Relaxed crystal structures

Ca2BrClF2 (P4mm), relaxed in vdW-DF-cx:
{"group": "P4mm", "cell": {"a": 3.855, "c": 7.319}, "sites": [["Ca", "1a", 0, 0, 0], ["Ca", "1b", 0.5, 0.5, 0.362], ["Br", "1a", 0, 0, 0.5477], ["Cl", "1b", 0.5, 0.5, 0.8545], ["F", "2c", 0.5, 0, 0.1865]]}

KCaF3 (Pm-3m), relaxed in vdW-DF-cx:
{"group": "Pm-3m", "cell": {"a": 4.434}, "sites": [["K", "1a", 0, 0, 0], ["Ca", "1b", 0.5, 0.5, 0.5], ["F", "3c", 0, 0.5, 0.5]]}

CaZrO3 (Pm-3m), relaxed in vdW-DF-cx:
{"group": "Pm-3m", "cell": {"a": 4.106}, "sites": [["Ca", "1a", 0, 0, 0], ["Zr", "1b", 0.5, 0.5, 0.5], ["O", "3c", 0, 0.5, 0.5]]}

Ca4P2O (I4/mmm), relaxed in vdW-DF-cx:
{"group": "I4/mmm", "cell": {"a": 4.456, "c": 14.922}, "sites": [["Ca", "4c", 0, 0.5, 0], ["Ca", "4e", 0, 0, 0.1732], ["P", "4e", 0, 0, 0.364], ["O", "2a", 0, 0, 0]]}

CaIF (P4/nmm), relaxed in vdW-DF-cx:
{"group": "P4/nmm", "origin": 1, "cell": {"a": 3.98, "c": 8.939}, "sites": [["F", "2a", 0, 0, 0], ["Ca", "2c", 0, 0.5, 0.1412], ["I", "2c", 0, 0.5, 0.6755]]}

AgCaTeF (P4/nmm), relaxed in vdW-DF-cx:
{"group": "P4/nmm", "origin": 1, "cell": {"a": 4.117, "c": 9.558}, "sites": [["F", "2a", 0, 0, 0], ["Ag", "2b", 0, 0, 0.5], ["Ca", "2c", 0, 0.5, 0.1281], ["Te", "2c", 0, 0.5, 0.7106]]}

Ca5TeSe4 (I4/mmm), relaxed in vdW-DF-cx:
{"group": "I4/mmm", "cell": {"a": 4.232, "c": 29.836}, "sites": [["Te", "2a", 0, 0, 0], ["Ca", "4e", 0, 0, 0.1043], ["Se", "4e", 0, 0, 0.2015], ["Ca", "4e", 0, 0, 0.2997], ["Se", "4e", 0, 0, 0.3984], ["Ca", "2b", 0, 0, 0.5]]}

CaSe (Fm-3m), relaxed in vdW-DF-cx:
{"group": "Fm-3m", "cell": {"a": 5.885}, "sites": [["Ca", "4a", 0, 0, 0], ["Se", "4b", 0.5, 0.5, 0.5]]}

SrCa4Se5 (I4/mmm), relaxed in vdW-DF-cx:
{"group": "I4/mmm", "cell": {"a": 4.217, "c": 29.743}, "sites": [["Sr", "2a", 0, 0, 0], ["Se", "4e", 0, 0, 0.1028], ["Ca", "4e", 0, 0, 0.201], ["Se", "4e", 0, 0, 0.2996], ["Ca", "4e", 0, 0, 0.3983], ["Se", "2b", 0, 0, 0.5]]}

Ca3PbSe4 (P4/mmm), relaxed in vdW-DF-cx:
{"group": "P4/mmm", "cell": {"a": 4.216, "c": 11.914}, "sites": [["Pb", "1a", 0, 0, 0], ["Se", "2g", 0, 0, 0.2551], ["Ca", "1b", 0, 0, 0.5], ["Se", "1c", 0.5, 0.5, 0], ["Ca", "2h", 0.5, 0.5, 0.2517], ["Se", "1d", 0.5, 0.5, 0.5]]}

SrCaSeS (P4/mmm), relaxed in vdW-DF-cx:
{"group": "P4/mmm", "cell": {"a": 4.191, "c": 5.989}, "sites": [["Ca", "1a", 0, 0, 0], ["Se", "1c", 0.5, 0.5, 0], ["S", "1b", 0, 0, 0.5], ["Sr", "1d", 0.5, 0.5, 0.5]]}

SrCa2Se2S (I4mm), relaxed in vdW-DF-cx:
{"group": "I4mm", "cell": {"a": 4.209, "c": 17.707}, "sites": [["Ca", "2a", 0, 0, 0], ["Se", "2a", 0, 0, 0.1713], ["Ca", "2a", 0, 0, 0.3389], ["Se", "2a", 0, 0, 0.5014], ["Sr", "2a", 0, 0, 0.6747], ["S", "2a", 0, 0, 0.8414]]}

SrCaSeS (P4mm), relaxed in vdW-DF-cx:
{"group": "P4mm", "cell": {"a": 4.215, "c": 11.843}, "sites": [["Ca", "1a", 0, 0, 0], ["Se", "1a", 0, 0, 0.2544], ["Sr", "1a", 0, 0, 0.5174], ["S", "1a", 0, 0, 0.7635], ["Se", "1b", 0.5, 0.5, 0.002], ["Sr", "1b", 0.5, 0.5, 0.2612], ["S", "1b", 0.5, 0.5, 0.5179], ["Ca", "1b", 0.5, 0.5, 0.7579]]}

SrCaSeS (P4mm), relaxed in r2SCAN:
{"group": "P4mm", "cell": {"a": 4.247, "c": 11.989}, "sites": [["Ca", "1a", 0, 0, 0], ["S", "1a", 0, 0, 0.2472], ["Ca", "1a", 0, 0, 0.4896], ["Se", "1a", 0, 0, 0.7422], ["Se", "1b", 0.5, 0.5, -0.0042], ["Sr", "1b", 0.5, 0.5, 0.2492], ["S", "1b", 0.5, 0.5, 0.4925], ["Sr", "1b", 0.5, 0.5, 0.7389]]}
